Relaxed structures from a DFT study of the reaction GaCl(g) → GaCl* (adsorption of a growth species) on clean GaN(11-20)

They can include metastable forms and reference structures, such as a clean host or a free molecule. Learned potentials proposed many of the starting structures, and made any amorphous part.

A slab (ClGa41H16N40), relaxed in r2SCAN+rVV10 with the first 32 atoms held:
98
Lattice="11.0051 0 0 0 10.3482 0 0 0 22.5" pbc="T T F"
H 3.844 2.071 6
H 9.347 2.071 6
H 1.658 4.658 6
H 7.161 4.658 6
H 3.844 7.245 6
H 9.347 7.245 6
H 1.658 9.832 6
H 7.161 9.832 6
H 1.394 2.281 6.458
H 6.897 2.281 6.458
H 4.109 4.868 6.458
H 9.611 4.868 6.458
H 1.394 7.455 6.458
H 6.897 7.455 6.458
H 4.109 10.042 6.458
H 9.611 10.042 6.458
Ga 0.917 0 7.284
Ga 6.42 0 7.284
N 0.917 1.949 7.284
N 6.42 1.949 7.284
Ga 4.585 2.587 7.284
Ga 10.088 2.587 7.284
N 4.585 4.536 7.284
N 10.088 4.536 7.284
Ga 0.917 5.174 7.284
Ga 6.42 5.174 7.284
N 0.917 7.123 7.284
N 6.42 7.123 7.284
Ga 4.585 7.761 7.284
Ga 10.088 7.761 7.284
N 4.585 9.71 7.284
N 10.088 9.71 7.284
Ga 3.649 0.027 8.871
Ga 9.148 0.032 8.866
N 3.688 1.973 8.89
N 9.193 1.977 8.897
Ga 1.857 2.612 8.869
Ga 7.36 2.617 8.868
N 1.818 4.559 8.889
N 7.311 4.563 8.899
Ga 3.65 5.202 8.873
Ga 9.143 5.199 8.864
N 3.685 7.146 8.891
N 9.187 7.144 8.89
Ga 1.857 7.789 8.869
Ga 7.354 7.788 8.871
N 1.817 9.732 8.889
N 7.319 9.733 8.89
N 6.437 1.978 10.448
Ga 0.907 0.026 10.458
Ga 6.406 0.028 10.457
N 0.939 1.976 10.453
Ga 4.598 2.619 10.459
Ga 10.108 2.602 10.478
N 4.552 4.568 10.466
N 10.088 4.559 10.451
Ga 0.917 5.206 10.455
Ga 6.389 5.205 10.482
N 0.933 7.155 10.458
N 6.43 7.154 10.453
Ga 4.594 7.789 10.463
Ga 10.1 7.796 10.451
N 4.568 9.741 10.457
N 10.071 9.743 10.452
Ga 9.135 5.199 12.013
Ga 3.658 0.028 12.1
Ga 9.149 0.028 12.09
N 3.674 1.974 12.066
N 9.183 1.974 12.081
Ga 1.849 2.601 12.096
Ga 7.354 2.609 12.079
N 1.816 4.551 12.087
N 7.331 4.559 12.067
Ga 3.67 5.198 12.134
N 3.66 7.141 12.073
N 9.164 7.136 12.061
Ga 1.849 7.775 12.104
Ga 7.335 7.779 12.101
N 1.841 9.718 12.066
N 7.337 9.73 12.065
Ga 0.763 0.143 13.442
Ga 6.24 0.15 13.443
Ga 4.77 2.752 13.441
Ga 0.715 5.305 13.435
Ga 4.768 7.914 13.436
Ga 10.257 7.923 13.423
N 0.958 1.955 13.637
N 6.434 1.964 13.63
Ga 10.219 2.582 13.599
Ga 6.333 5.296 13.638
N 6.426 7.154 13.644
N 4.568 9.726 13.65
N 10.089 9.726 13.63
N 10.012 4.515 13.659
N 4.601 4.558 13.662
N 0.9 7.11 13.65
Ga 8.452 4.489 14.91
Cl 9.183 2.34 15.68

A slab (ClGa41H16N40), relaxed in r2SCAN+rVV10 with the first 32 atoms held:
98
Lattice="11.0051 0 0 0 10.3482 0 0 0 22.5" pbc="T T F"
H 3.844 2.071 6
H 9.347 2.071 6
H 1.658 4.658 6
H 7.161 4.658 6
H 3.844 7.245 6
H 9.347 7.245 6
H 1.658 9.832 6
H 7.161 9.832 6
H 1.394 2.281 6.458
H 6.897 2.281 6.458
H 4.109 4.868 6.458
H 9.611 4.868 6.458
H 1.394 7.455 6.458
H 6.897 7.455 6.458
H 4.109 10.042 6.458
H 9.611 10.042 6.458
Ga 0.917 0 7.284
Ga 6.42 0 7.284
N 0.917 1.949 7.284
N 6.42 1.949 7.284
Ga 4.585 2.587 7.284
Ga 10.088 2.587 7.284
N 4.585 4.536 7.284
N 10.088 4.536 7.284
Ga 0.917 5.174 7.284
Ga 6.42 5.174 7.284
N 0.917 7.123 7.284
N 6.42 7.123 7.284
Ga 4.585 7.761 7.284
Ga 10.088 7.761 7.284
N 4.585 9.71 7.284
N 10.088 9.71 7.284
Ga 3.645 0.023 8.873
Ga 9.151 0.026 8.87
N 3.684 1.972 8.891
N 9.189 1.971 8.89
Ga 1.851 2.617 8.872
Ga 7.361 2.612 8.867
N 1.813 4.563 8.898
N 7.32 4.557 8.886
Ga 3.64 5.207 8.863
Ga 9.153 5.203 8.869
N 3.693 7.149 8.899
N 9.187 7.147 8.887
Ga 1.857 7.784 8.872
Ga 7.358 7.791 8.867
N 1.816 9.731 8.889
N 7.318 9.736 8.891
Ga 6.414 5.215 10.442
Ga 0.906 0.025 10.46
Ga 6.405 0.029 10.457
N 0.932 1.978 10.454
N 6.434 1.979 10.454
Ga 4.598 2.602 10.456
Ga 10.097 2.611 10.461
N 4.578 4.558 10.457
N 10.066 4.561 10.454
Ga 0.896 5.2 10.482
N 0.932 7.151 10.451
N 6.438 7.158 10.452
Ga 4.603 7.8 10.484
Ga 10.1 7.788 10.458
N 4.566 9.75 10.465
N 10.069 9.74 10.456
Ga 3.622 5.215 12.014
Ga 3.652 0.003 12.119
Ga 9.154 0.016 12.102
N 3.664 1.976 12.081
N 9.161 1.962 12.068
Ga 1.834 2.609 12.102
Ga 7.348 2.6 12.093
N 7.33 4.544 12.05
N 1.825 4.555 12.088
Ga 9.17 5.196 12.099
N 3.68 7.148 12.075
N 9.165 7.14 12.059
Ga 1.848 7.768 12.097
Ga 7.347 7.8 12.099
N 1.835 9.719 12.066
N 7.33 9.743 12.07
Ga 0.725 0.126 13.436
Ga 6.221 0.142 13.44
Ga 10.254 2.732 13.448
Ga 6.301 5.36 13.398
Ga 10.281 7.887 13.432
Ga 4.738 2.72 13.458
N 0.91 1.933 13.629
N 6.41 1.971 13.648
N 10.059 4.538 13.638
Ga 0.776 5.262 13.597
N 0.94 7.116 13.642
N 6.435 7.155 13.632
Ga 4.678 7.867 13.647
N 10.065 9.697 13.645
N 4.57 4.587 13.691
N 4.563 9.719 13.673
Ga 3.684 5.906 14.956
Cl 1.932 4.538 15.601

A slab (ClGa41H16N40), relaxed in r2SCAN+rVV10 with the first 32 atoms held:
98
Lattice="11.0051 0 0 0 10.3482 0 0 0 22.5" pbc="T T F"
H 3.844 2.071 6
H 9.347 2.071 6
H 1.658 4.658 6
H 7.161 4.658 6
H 3.844 7.245 6
H 9.347 7.245 6
H 1.658 9.832 6
H 7.161 9.832 6
H 1.394 2.281 6.458
H 6.897 2.281 6.458
H 4.109 4.868 6.458
H 9.611 4.868 6.458
H 1.394 7.455 6.458
H 6.897 7.455 6.458
H 4.109 10.042 6.458
H 9.611 10.042 6.458
Ga 0.917 0 7.284
Ga 6.42 0 7.284
N 0.917 1.949 7.284
N 6.42 1.949 7.284
Ga 4.585 2.587 7.284
Ga 10.088 2.587 7.284
N 4.585 4.536 7.284
N 10.088 4.536 7.284
Ga 0.917 5.174 7.284
Ga 6.42 5.174 7.284
N 0.917 7.123 7.284
N 6.42 7.123 7.284
Ga 4.585 7.761 7.284
Ga 10.088 7.761 7.284
N 4.585 9.71 7.284
N 10.088 9.71 7.284
Ga 3.649 0.026 8.87
Ga 9.148 0.021 8.869
N 3.687 1.972 8.89
N 9.187 1.971 8.887
Ga 1.86 2.613 8.868
Ga 7.355 2.618 8.869
N 1.816 4.559 8.892
N 7.314 4.563 8.897
Ga 3.648 5.203 8.872
Ga 9.143 5.208 8.863
N 3.685 7.147 8.889
N 9.195 7.149 8.904
Ga 1.855 7.789 8.869
Ga 7.359 7.785 8.872
N 1.817 9.735 8.888
N 7.319 9.732 8.888
N 6.433 1.976 10.449
Ga 10.107 2.604 10.443
Ga 0.906 0.025 10.456
Ga 6.407 0.023 10.457
N 0.938 1.98 10.457
Ga 4.596 2.616 10.461
N 4.552 4.565 10.465
N 10.088 4.56 10.456
Ga 0.92 5.214 10.459
Ga 6.388 5.206 10.476
N 0.932 7.157 10.453
N 6.434 7.154 10.451
Ga 4.595 7.787 10.461
Ga 10.1 7.794 10.494
N 4.568 9.74 10.455
N 10.072 9.743 10.454
N 9.165 1.967 12.05
Ga 9.126 5.219 12.003
Ga 3.655 0.021 12.099
Ga 9.157 0.002 12.1
N 3.673 1.969 12.073
Ga 1.861 2.608 12.097
Ga 7.341 2.611 12.084
N 1.813 4.553 12.091
N 7.329 4.555 12.055
Ga 3.669 5.199 12.13
N 3.655 7.14 12.062
N 9.181 7.146 12.107
Ga 1.836 7.786 12.1
Ga 7.345 7.769 12.103
N 1.837 9.733 12.064
N 7.338 9.721 12.061
Ga 0.735 0.138 13.43
Ga 6.241 0.131 13.439
Ga 10.261 2.67 13.415
Ga 4.757 7.9 13.433
Ga 4.774 2.733 13.454
Ga 0.748 5.352 13.452
N 6.442 1.943 13.636
N 0.933 1.964 13.648
Ga 6.318 5.268 13.623
N 0.913 7.146 13.626
N 6.412 7.128 13.627
Ga 10.191 7.891 13.64
N 4.568 9.715 13.646
N 4.593 4.539 13.657
N 10.031 4.53 13.697
N 10.072 9.745 13.652
Ga 8.526 5.025 14.922
Cl 9.372 7.079 15.709

A slab (ClGa41H16N40), relaxed in r2SCAN+rVV10 with the first 32 atoms held:
98
Lattice="11.0051 0 0 0 10.3482 0 0 0 22.5" pbc="T T F"
H 3.844 2.071 6
H 9.347 2.071 6
H 1.658 4.658 6
H 7.161 4.658 6
H 3.844 7.245 6
H 9.347 7.245 6
H 1.658 9.832 6
H 7.161 9.832 6
H 1.394 2.281 6.458
H 6.897 2.281 6.458
H 4.109 4.868 6.458
H 9.611 4.868 6.458
H 1.394 7.455 6.458
H 6.897 7.455 6.458
H 4.109 10.042 6.458
H 9.611 10.042 6.458
Ga 0.917 0 7.284
Ga 6.42 0 7.284
N 0.917 1.949 7.284
N 6.42 1.949 7.284
Ga 4.585 2.587 7.284
Ga 10.088 2.587 7.284
N 4.585 4.536 7.284
N 10.088 4.536 7.284
Ga 0.917 5.174 7.284
Ga 6.42 5.174 7.284
N 0.917 7.123 7.284
N 6.42 7.123 7.284
Ga 4.585 7.761 7.284
Ga 10.088 7.761 7.284
N 4.585 9.71 7.284
N 10.088 9.71 7.284
Ga 3.646 0.032 8.868
Ga 9.15 0.028 8.87
N 3.695 1.976 8.903
N 9.187 1.974 8.893
Ga 1.862 2.613 8.87
Ga 7.355 2.614 8.874
N 1.817 4.559 8.889
N 7.32 4.559 8.89
Ga 3.647 5.198 8.869
Ga 9.151 5.201 8.87
N 3.687 7.145 8.888
N 9.189 7.147 8.89
Ga 1.857 7.787 8.869
Ga 7.359 7.787 8.868
N 1.816 9.734 8.89
N 7.319 9.734 8.889
Ga 6.4 0.027 10.449
N 4.57 4.565 10.449
Ga 0.904 0.028 10.459
N 0.938 1.978 10.455
N 6.433 1.977 10.472
Ga 4.593 2.618 10.497
Ga 10.106 2.617 10.458
N 10.075 4.567 10.455
Ga 0.91 5.201 10.46
Ga 6.405 5.203 10.455
N 0.935 7.152 10.454
N 6.437 7.155 10.454
Ga 4.595 7.789 10.456
Ga 10.104 7.79 10.457
N 4.564 9.741 10.453
N 10.07 9.742 10.456
Ga 3.638 0.02 12.095
Ga 9.16 0.026 12.097
N 3.678 1.962 12.101
N 9.17 1.971 12.07
Ga 1.855 2.602 12.099
Ga 7.353 2.619 12.083
N 1.837 4.55 12.069
N 7.347 4.554 12.062
Ga 3.663 5.184 12.095
Ga 9.161 5.2 12.096
N 3.664 7.133 12.057
N 9.175 7.146 12.066
Ga 1.85 7.777 12.098
Ga 7.357 7.783 12.093
N 1.824 9.723 12.071
N 7.339 9.737 12.058
Ga 6.224 0.114 13.415
Ga 10.277 2.738 13.44
Ga 0.746 5.318 13.449
Ga 6.236 5.323 13.422
Ga 4.764 7.882 13.43
Ga 10.267 7.909 13.447
Ga 0.736 0.144 13.453
N 0.929 1.953 13.642
N 4.593 4.539 13.617
N 10.076 4.546 13.646
N 0.929 7.13 13.646
N 6.443 7.132 13.639
N 4.573 9.692 13.62
N 6.439 1.958 13.662
Ga 4.588 2.679 13.657
N 10.066 9.72 13.654
Ga 6.867 2.535 15.568
Cl 4.196 2.051 15.789

A slab (ClGa41H16N40), relaxed in r2SCAN+rVV10 with the first 32 atoms held:
98
Lattice="11.0051 0 0 0 10.3482 0 0 0 22.5" pbc="T T F"
H 3.844 2.071 6
H 9.347 2.071 6
H 1.658 4.658 6
H 7.161 4.658 6
H 3.844 7.245 6
H 9.347 7.245 6
H 1.658 9.832 6
H 7.161 9.832 6
H 1.394 2.281 6.458
H 6.897 2.281 6.458
H 4.109 4.868 6.458
H 9.611 4.868 6.458
H 1.394 7.455 6.458
H 6.897 7.455 6.458
H 4.109 10.042 6.458
H 9.611 10.042 6.458
Ga 0.917 0 7.284
Ga 6.42 0 7.284
N 0.917 1.949 7.284
N 6.42 1.949 7.284
Ga 4.585 2.587 7.284
Ga 10.088 2.587 7.284
N 4.585 4.536 7.284
N 10.088 4.536 7.284
Ga 0.917 5.174 7.284
Ga 6.42 5.174 7.284
N 0.917 7.123 7.284
N 6.42 7.123 7.284
Ga 4.585 7.761 7.284
Ga 10.088 7.761 7.284
N 4.585 9.71 7.284
N 10.088 9.71 7.284
Ga 3.645 0.027 8.866
Ga 9.151 0.027 8.869
N 3.688 1.974 8.89
N 9.193 1.973 8.891
Ga 1.856 2.62 8.87
Ga 7.363 2.613 8.866
N 1.809 4.564 8.905
N 7.317 4.558 8.892
Ga 3.64 5.199 8.875
Ga 9.152 5.202 8.873
N 3.685 7.143 8.889
N 9.186 7.147 8.888
Ga 1.852 7.786 8.869
Ga 7.358 7.787 8.869
N 1.817 9.734 8.889
N 7.32 9.732 8.888
N 0.929 7.154 10.447
Ga 0.905 0.034 10.456
Ga 6.407 0.024 10.453
N 0.941 1.985 10.458
N 6.443 1.976 10.454
Ga 4.606 2.613 10.455
Ga 10.108 2.623 10.458
N 4.565 4.565 10.477
N 10.064 4.57 10.461
Ga 0.899 5.204 10.497
Ga 6.406 5.202 10.457
N 6.43 7.15 10.453
Ga 4.593 7.786 10.456
Ga 10.097 7.788 10.457
N 4.57 9.736 10.45
N 10.074 9.741 10.452
Ga 3.648 0.014 12.084
Ga 9.161 0.03 12.091
N 3.675 1.96 12.052
N 9.193 1.974 12.066
Ga 1.852 2.618 12.099
Ga 7.376 2.602 12.085
N 7.32 4.548 12.075
N 1.817 4.566 12.115
Ga 3.625 5.198 12.095
Ga 9.164 5.196 12.117
N 3.658 7.141 12.07
N 9.157 7.142 12.062
Ga 1.828 7.787 12.092
Ga 7.347 7.771 12.094
N 1.832 9.737 12.063
N 7.346 9.714 12.054
Ga 0.737 0.149 13.447
Ga 6.273 0.121 13.435
Ga 6.229 5.307 13.434
Ga 4.747 7.916 13.437
Ga 10.257 7.928 13.425
Ga 4.782 2.596 13.465
Ga 10.283 2.752 13.455
N 6.487 1.933 13.637
N 10.075 4.555 13.647
Ga 0.78 5.324 13.614
N 6.405 7.115 13.644
N 0.907 7.173 13.62
N 4.585 9.728 13.635
N 10.062 9.74 13.648
N 0.951 1.961 13.659
N 4.539 4.504 13.693
Ga 3.557 3.613 15.4
Cl 1.762 4.992 15.788
